Relaxed structures from a DFT study of the B20 CoSi(001) / 7 atomic planes of N-terminated rock-salt TiN(111) / B20 CoSi(001) junction

They can include metastable forms and reference structures, such as a clean host or a free molecule. Learned potentials proposed many of the starting structures, and made any amorphous part.

One of the parted halves (50 Co, 48 N, 50 Si and 36 Ti atoms), relaxed in r2SCAN with the first 40 atoms held:
184
Lattice="6.1268 0 0 -3.0634 15.5127 0 0 0 44" pbc="T T F"
Co 4.593 0.258 6.5
Co 1.529 3.361 6.5
Co 4.593 6.463 6.5
Co 1.529 9.566 6.5
Co -1.534 12.669 6.5
Si 3.638 2.454 6.55
Si 0.574 5.556 6.55
Si 3.638 8.659 6.55
Si 0.574 11.761 6.55
Si -2.489 14.864 6.55
Co 2.17 0.901 7.418
Si -0.002 1.873 7.373
Co 5.233 4.003 7.418
Si 3.061 4.975 7.373
Co 2.17 7.106 7.418
Si -0.002 8.078 7.373
Co -0.894 10.209 7.418
Si 3.061 11.18 7.373
Co 2.17 13.311 7.418
Si -0.002 14.283 7.373
Co 3.066 3.1 8.7
Co 0.002 6.203 8.7
Co 3.066 9.305 8.7
Co 0.002 12.408 8.7
Co -3.061 15.511 8.7
Si 4.021 0.905 8.75
Si 0.958 4.007 8.75
Si 4.021 7.11 8.75
Si 0.958 10.213 8.75
Si -2.106 13.315 8.75
Si 1.534 1.486 9.572
Co 5.489 2.458 9.617
Si 4.597 4.589 9.572
Co 2.425 5.56 9.617
Si 1.534 7.691 9.572
Co -0.638 8.663 9.617
Si -1.53 10.794 9.572
Co 2.425 11.765 9.617
Si 1.534 13.896 9.572
Co -0.638 14.868 9.617
Co 4.582 0.239 10.915
Si 3.631 2.435 10.921
Co 1.515 3.358 10.884
Si 0.573 5.56 10.929
Co 4.598 6.479 10.889
Co 1.527 9.594 10.92
Co -1.548 12.664 10.935
Si 3.638 8.682 10.958
Si 0.57 11.772 10.988
Si -2.499 14.835 10.965
Si 3.069 4.984 11.742
Co 2.159 0.876 11.791
Si -0.007 1.864 11.765
Co 5.237 3.999 11.782
Co 2.182 7.119 11.797
Si 0.014 8.102 11.765
Si 3.055 11.186 11.795
Si -0.014 14.27 11.8
Co -0.897 10.232 11.854
Co 2.172 13.284 11.87
Co 3.091 3.112 12.998
Si 4.003 0.942 13.146
Si 0.971 3.998 13.105
Co 0.035 6.205 13.051
Si 4.041 7.107 13.109
Co 3.075 9.358 13.12
Co 3.054 15.505 13.102
Co -0.013 12.435 13.155
Si 0.963 10.289 13.25
Si -2.15 13.261 13.284
Si 1.567 1.476 13.939
Si 4.586 4.552 13.942
Co 5.473 2.47 13.986
Co 2.461 5.549 13.978
Si 1.566 7.665 13.974
Co -0.607 8.629 13.959
Si 1.507 13.887 14.042
Si -1.522 10.788 14.059
Co -0.683 14.867 14.068
Co 2.346 11.811 14.436
Co 1.596 3.289 15.15
Co 4.558 0.324 15.227
Co 4.64 6.44 15.189
Si 0.617 5.511 15.278
Si 3.655 8.578 15.317
Co 1.552 9.493 15.283
Si -2.575 14.94 15.345
Co -1.515 12.589 15.477
Si 0.584 11.745 15.996
Si 0.048 1.944 16.127
Si 3.724 2.345 16.088
Co 5.267 4.04 16.113
Co -0.827 9.932 16.119
Si 3.042 4.777 16.164
Si 0.114 7.846 16.152
Si -0.055 14.268 16.168
Co 2.027 0.851 16.343
Co 2.328 6.979 16.301
Si 3.219 10.82 16.493
Co 2.151 13.595 16.516
N -2.377 12.257 17.588
N 0.784 1.801 17.75
N 0.82 7.264 17.706
N 0.846 12.271 17.746
N -0.713 14.881 17.717
N 2.386 4.568 17.829
N 3.758 7.179 17.845
N 2.387 9.857 17.809
N 3.806 1.954 17.869
N -0.716 4.583 17.899
N 2.319 14.859 17.902
N -0.751 9.762 17.953
Ti 0.794 3.726 18.768
Ti 3.899 3.713 18.821
Ti -0.811 6.32 18.816
Ti -2.307 13.991 18.834
Ti 5.353 1.044 18.899
Ti 2.315 1.084 18.928
Ti 2.313 6.329 18.856
Ti 3.86 8.895 18.858
Ti 0.805 8.979 18.892
Ti -0.723 11.475 18.858
Ti 0.823 14.031 18.88
Ti 2.31 11.476 18.983
N 0.788 0.219 20.137
N 3.842 0.224 20.148
N 2.318 2.839 20.125
N 5.4 2.816 20.124
N 0.789 5.429 20.099
N 3.857 5.439 20.121
N -0.737 8.012 20.128
N 2.315 8.04 20.139
N -0.754 13.174 20.129
N 0.788 10.626 20.163
N 3.87 10.617 20.171
N 2.323 13.186 20.156
Ti -0.716 4.546 21.318
Ti 2.332 4.539 21.348
Ti -0.739 9.767 21.344
Ti 0.776 1.954 21.364
Ti 3.874 1.967 21.369
Ti 0.779 7.145 21.36
Ti 3.874 7.164 21.378
Ti 2.314 9.733 21.406
Ti -2.272 12.322 21.396
Ti 0.785 12.32 21.375
Ti -0.74 14.897 21.386
Ti 2.326 14.877 21.356
N 0.793 3.705 22.445
N 2.319 1.116 22.47
N 5.386 1.131 22.479
N 3.847 3.703 22.454
N -0.741 6.292 22.461
N 2.32 6.283 22.451
N 0.797 8.866 22.484
N 3.846 8.866 22.489
N -0.748 11.466 22.509
N 2.327 11.46 22.501
N -2.266 14.041 22.496
N 0.776 14.048 22.504
Ti 0.79 0.207 24.031
Ti 3.85 0.202 24.027
Ti 2.321 2.793 24.009
Ti 5.38 2.79 24.011
Ti 0.789 5.38 24.002
Ti 3.851 5.377 23.998
Ti -0.743 7.962 24.018
Ti 2.32 7.964 24.022
Ti 0.787 10.547 24.038
Ti 3.853 10.55 24.038
Ti -0.741 13.133 24.039
Ti 2.32 13.13 24.043
N 0.789 1.961 24.746
N 3.849 1.959 24.747
N -0.744 4.54 24.73
N 2.319 4.541 24.734
N 0.788 7.116 24.747
N 3.851 7.115 24.746
N -0.743 9.701 24.764
N 2.32 9.703 24.766
N -2.276 12.294 24.777
N 0.79 12.291 24.776
N -0.744 14.887 24.77
N 2.321 14.885 24.762

One of the parted halves (50 Co, 48 N, 50 Si and 36 Ti atoms, net moment 6.2 μB), relaxed in r2SCAN with the first 40 atoms held:
184
Lattice="6.1268 0 0 -3.0634 15.5127 0 0 0 44" pbc="T T F"
Co 4.593 0.258 6.5
Co 1.529 3.361 6.5
Co 4.593 6.463 6.5
Co 1.529 9.566 6.5
Co -1.534 12.669 6.5
Si 3.638 2.454 6.55
Si 0.574 5.556 6.55
Si 3.638 8.659 6.55
Si 0.574 11.761 6.55
Si -2.489 14.864 6.55
Co 2.17 0.901 7.418
Si -0.002 1.873 7.373
Co 5.233 4.003 7.418
Si 3.061 4.975 7.373
Co 2.17 7.106 7.418
Si -0.002 8.078 7.373
Co -0.894 10.209 7.418
Si 3.061 11.18 7.373
Co 2.17 13.311 7.418
Si -0.002 14.283 7.373
Co 3.066 3.1 8.7
Co 0.002 6.203 8.7
Co 3.066 9.305 8.7
Co 0.002 12.408 8.7
Co -3.061 15.511 8.7
Si 4.021 0.905 8.75
Si 0.958 4.007 8.75
Si 4.021 7.11 8.75
Si 0.958 10.213 8.75
Si -2.106 13.315 8.75
Si 1.534 1.486 9.572
Co 5.489 2.458 9.617
Si 4.597 4.589 9.572
Co 2.425 5.56 9.617
Si 1.534 7.691 9.572
Co -0.638 8.663 9.617
Si -1.53 10.794 9.572
Co 2.425 11.765 9.617
Si 1.534 13.896 9.572
Co -0.638 14.868 9.617
Co 4.584 0.234 10.921
Si 3.634 2.424 10.934
Co 1.515 3.353 10.889
Si 0.577 5.556 10.944
Co 4.604 6.472 10.898
Co 1.535 9.584 10.926
Co -1.542 12.65 10.931
Si 3.645 8.673 10.977
Si 0.579 11.763 10.997
Si -2.494 14.831 10.972
Si 3.07 4.982 11.746
Co 2.163 0.874 11.805
Si -0.006 1.856 11.775
Co 5.24 3.99 11.81
Co 2.188 7.11 11.829
Si 0.024 8.097 11.772
Si 3.06 11.182 11.8
Si -0.005 14.267 11.806
Co -0.885 10.216 11.885
Co 2.188 13.278 11.881
Co 3.091 3.122 13.009
Si 0.968 3.998 13.115
Co 0.037 6.226 13.072
Si 4.042 7.101 13.134
Co 3.089 9.371 13.147
Co 0.008 12.431 13.14
Co 3.05 15.506 13.111
Si 3.999 0.923 13.166
Si 0.975 10.288 13.278
Si -2.135 13.26 13.277
Si 1.572 1.456 13.966
Co 5.462 2.458 13.997
Si 4.592 4.547 13.977
Co 2.459 5.529 14.004
Si 1.585 7.659 14.012
Co -0.603 8.628 13.987
Si -1.505 10.795 14.084
Si 1.518 13.857 14.084
Co -0.676 14.84 14.075
Co 2.368 11.765 14.47
Co 1.608 3.296 15.142
Co 4.572 0.314 15.239
Co 4.667 6.446 15.22
Si 0.625 5.508 15.316
Co 1.562 9.478 15.346
Si 3.675 8.588 15.365
Co -1.479 12.62 15.45
Si -2.567 14.948 15.37
Si 3.752 2.341 16.128
Co 5.265 4.048 16.14
Co -0.816 9.946 16.136
Si 0.593 11.762 16.071
Si 0.081 1.959 16.175
Si 3.032 4.75 16.212
Si 0.133 7.848 16.209
Si -0.032 14.289 16.209
Co 2.06 0.855 16.328
Co 2.349 6.972 16.308
Si 3.28 10.881 16.573
Co 2.165 13.574 16.554
N -2.371 12.245 17.728
N 0.759 1.833 17.828
N 0.809 7.258 17.76
N 2.397 9.875 17.82
N 0.85 12.278 17.813
N -0.7 14.863 17.777
N 3.803 1.948 17.915
N -0.717 4.572 17.947
N 2.381 4.56 17.881
N 3.76 7.177 17.871
N -0.75 9.774 17.989
N 2.321 14.858 17.975
Ti 0.794 3.726 18.815
Ti 3.899 3.708 18.868
Ti -0.803 6.318 18.861
Ti 2.32 6.331 18.896
Ti 3.865 8.891 18.904
Ti 0.803 8.984 18.925
Ti -0.73 11.474 18.934
Ti -2.306 13.995 18.879
Ti 0.819 14.034 18.943
Ti 5.357 1.043 18.956
Ti 2.312 1.085 18.971
Ti 2.307 11.471 19.058
N 0.786 5.428 20.145
N 0.789 0.221 20.193
N 3.838 0.227 20.207
N 2.314 2.836 20.176
N 5.393 2.817 20.182
N 3.855 5.438 20.165
N -0.737 8.011 20.167
N 2.316 8.038 20.177
N 0.784 10.617 20.22
N 3.866 10.611 20.227
N -0.756 13.174 20.193
N 2.327 13.183 20.221
Ti 0.773 1.957 21.422
Ti 3.86 1.963 21.428
Ti 2.326 4.545 21.392
Ti -0.727 4.555 21.375
Ti 0.777 7.151 21.397
Ti 3.866 7.165 21.42
Ti -0.74 9.759 21.39
Ti 0.787 12.31 21.447
Ti -0.743 14.893 21.437
Ti 2.322 14.873 21.42
Ti 2.314 9.725 21.453
Ti -2.271 12.316 21.462
N 2.316 1.119 22.525
N 5.384 1.131 22.534
N 0.791 3.705 22.497
N 3.846 3.703 22.503
N -0.743 6.289 22.506
N 2.32 6.282 22.496
N 0.796 8.861 22.535
N 3.845 8.86 22.54
N -0.747 11.465 22.569
N 2.325 11.457 22.562
N -2.27 14.041 22.558
N 0.776 14.046 22.563
Ti 0.788 5.378 24.047
Ti 3.85 5.376 24.046
Ti 0.789 0.206 24.089
Ti 3.849 0.201 24.086
Ti 2.319 2.793 24.064
Ti 5.379 2.79 24.064
Ti -0.744 7.959 24.063
Ti 2.319 7.961 24.067
Ti 0.786 10.545 24.093
Ti 3.852 10.546 24.093
Ti -0.742 13.131 24.101
Ti 2.32 13.129 24.107
N 0.788 1.962 24.802
N 3.848 1.96 24.802
N -0.745 4.54 24.78
N 2.318 4.541 24.784
N 0.786 7.113 24.793
N 3.851 7.113 24.793
N -0.744 9.696 24.816
N 2.319 9.698 24.819
N -2.276 12.291 24.838
N 0.789 12.288 24.837
N -0.745 14.887 24.828
N 2.319 14.886 24.823

One of the parted halves (50 Co and 50 Si atoms), relaxed in r2SCAN with the first 40 atoms held:
100
Lattice="6.1268 0 0 -3.0634 15.5127 0 0 0 44" pbc="T T F"
Si 4.84 0.624 33.204
Co 3.885 2.82 33.154
Si 1.777 3.727 33.204
Co 0.822 5.922 33.154
Si -1.287 6.829 33.204
Co 3.885 9.025 33.154
Si 1.777 9.932 33.204
Co 0.822 12.127 33.154
Si -1.287 13.034 33.204
Co -2.242 15.23 33.154
Si 2.353 1.205 34.026
Si -0.71 4.308 34.026
Si 2.353 7.41 34.026
Si -0.71 10.513 34.026
Si 2.353 13.616 34.026
Co 0.181 2.177 34.071
Co 3.245 5.28 34.071
Co 0.181 8.382 34.071
Co 3.245 11.485 34.071
Co 0.181 14.587 34.071
Si 4.457 2.173 35.404
Co 2.349 3.08 35.354
Si 1.394 5.276 35.404
Co -0.715 6.183 35.354
Si 4.457 8.378 35.404
Co 2.349 9.285 35.354
Si 1.394 11.481 35.404
Co -0.715 12.388 35.354
Si -1.67 14.583 35.404
Co 2.349 15.49 35.354
Si 0.817 1.592 36.226
Si 3.881 4.694 36.226
Si 0.817 7.797 36.226
Si 3.881 10.899 36.226
Si 0.817 14.002 36.226
Co 2.989 0.62 36.271
Co -0.074 3.723 36.271
Co 2.989 6.825 36.271
Co -0.074 9.928 36.271
Co 2.989 13.03 36.271
Si 4.497 2.082 26.649
Si 1.434 5.185 26.649
Si -1.63 8.287 26.65
Si 1.434 11.39 26.649
Si -1.63 14.493 26.649
Co 2.395 3.073 26.693
Co -0.668 6.175 26.693
Co 2.395 9.278 26.693
Co -0.668 12.38 26.693
Co 2.395 15.483 26.693
Si 0.82 1.568 27.281
Si 3.884 4.671 27.282
Si 0.82 7.774 27.282
Si 3.884 10.876 27.281
Si 0.82 13.979 27.282
Co 2.965 0.582 27.492
Co -0.098 3.684 27.493
Co 2.965 6.787 27.493
Co -0.098 9.889 27.492
Co 2.965 12.992 27.492
Si 4.843 0.615 28.794
Co 3.901 2.811 28.782
Si 1.78 3.717 28.794
Co 0.837 5.914 28.782
Si -1.284 6.82 28.794
Co 3.901 9.016 28.782
Si 1.78 9.922 28.794
Co 0.837 12.119 28.782
Si -1.284 13.025 28.794
Co -2.226 15.222 28.782
Si 2.347 1.21 29.611
Si -0.716 4.313 29.612
Si 2.347 7.415 29.612
Si -0.716 10.518 29.612
Si 2.347 13.621 29.612
Co 0.17 2.17 29.667
Co 3.233 5.272 29.667
Co 0.17 8.375 29.668
Co 3.233 11.477 29.667
Co 0.17 14.58 29.667
Si 4.453 2.17 31.004
Co 2.344 3.081 30.96
Si 1.39 5.273 31.004
Co -0.719 6.184 30.96
Si 4.453 8.375 31.004
Co 2.344 9.286 30.96
Si 1.39 11.478 31.004
Co -0.72 12.389 30.96
Si -1.674 14.58 31.004
Co 2.344 15.491 30.96
Si 0.813 1.594 31.821
Si 3.876 4.696 31.821
Si 0.813 7.799 31.821
Si 3.876 10.902 31.821
Si 0.813 14.004 31.821
Co 2.983 0.621 31.866
Co -0.08 3.724 31.866
Co 2.983 6.826 31.866
Co -0.08 9.929 31.866
Co 2.983 13.031 31.866

One of the parted halves (50 Co and 50 Si atoms, net moment 2.6 μB), relaxed in r2SCAN with the first 40 atoms held:
100
Lattice="6.1268 0 0 -3.0634 15.5127 0 0 0 44" pbc="T T F"
Si 4.84 0.624 33.204
Co 3.885 2.82 33.154
Si 1.777 3.727 33.204
Co 0.822 5.922 33.154
Si -1.287 6.829 33.204
Co 3.885 9.025 33.154
Si 1.777 9.932 33.204
Co 0.822 12.127 33.154
Si -1.287 13.034 33.204
Co -2.242 15.23 33.154
Si 2.353 1.205 34.026
Si -0.71 4.308 34.026
Si 2.353 7.41 34.026
Si -0.71 10.513 34.026
Si 2.353 13.616 34.026
Co 0.181 2.177 34.071
Co 3.245 5.28 34.071
Co 0.181 8.382 34.071
Co 3.245 11.485 34.071
Co 0.181 14.587 34.071
Si 4.457 2.173 35.404
Co 2.349 3.08 35.354
Si 1.394 5.276 35.404
Co -0.715 6.183 35.354
Si 4.457 8.378 35.404
Co 2.349 9.285 35.354
Si 1.394 11.481 35.404
Co -0.715 12.388 35.354
Si -1.67 14.583 35.404
Co 2.349 15.49 35.354
Si 0.817 1.592 36.226
Si 3.881 4.694 36.226
Si 0.817 7.797 36.226
Si 3.881 10.899 36.226
Si 0.817 14.002 36.226
Co 2.989 0.62 36.271
Co -0.074 3.723 36.271
Co 2.989 6.825 36.271
Co -0.074 9.928 36.271
Co 2.989 13.03 36.271
Si 4.5 2.089 26.593
Co 2.394 3.051 26.629
Si 1.427 5.198 26.584
Co -0.668 6.157 26.636
Si -1.636 8.298 26.588
Co 2.395 9.262 26.635
Si 1.426 11.402 26.588
Co -0.671 12.365 26.633
Si -1.64 14.505 26.589
Co 2.389 15.459 26.627
Si 0.812 1.544 27.204
Si 3.878 4.649 27.216
Si 0.818 7.751 27.225
Si 3.881 10.853 27.224
Si 0.815 13.954 27.216
Co 2.977 0.577 27.486
Co -0.068 3.675 27.483
Co 2.99 6.783 27.479
Co -0.074 9.885 27.48
Co 2.99 12.988 27.485
Si 4.843 0.629 28.758
Co 3.903 2.824 28.752
Si 1.786 3.725 28.774
Co 0.845 5.922 28.759
Si -1.277 6.826 28.773
Co 3.909 9.026 28.761
Si 1.787 9.927 28.772
Co 0.843 12.128 28.76
Si -1.276 13.027 28.772
Co -2.225 15.246 28.771
Si 2.356 1.226 29.593
Si -0.709 4.32 29.588
Si 2.356 7.419 29.591
Si -0.708 10.52 29.593
Si 2.35 13.615 29.59
Co 0.159 2.16 29.659
Co 3.23 5.275 29.654
Co 0.165 8.379 29.658
Co 3.228 11.482 29.661
Co 0.159 14.597 29.661
Co 2.349 3.079 30.946
Co -0.713 6.178 30.941
Co 2.349 9.281 30.94
Co -0.72 12.383 30.942
Co 2.342 15.485 30.916
Si 4.454 2.181 30.992
Si 1.394 5.272 30.996
Si 4.457 8.374 31.001
Si 1.391 11.471 30.998
Si -1.669 14.574 31.002
Si 0.823 1.594 31.811
Si 3.882 4.696 31.809
Si 0.82 7.795 31.81
Si 3.882 10.897 31.817
Si 0.818 13.992 31.81
Co 3.007 0.611 31.857
Co -0.076 3.719 31.861
Co 2.99 6.821 31.859
Co -0.071 9.926 31.859
Co 2.989 13.033 31.857
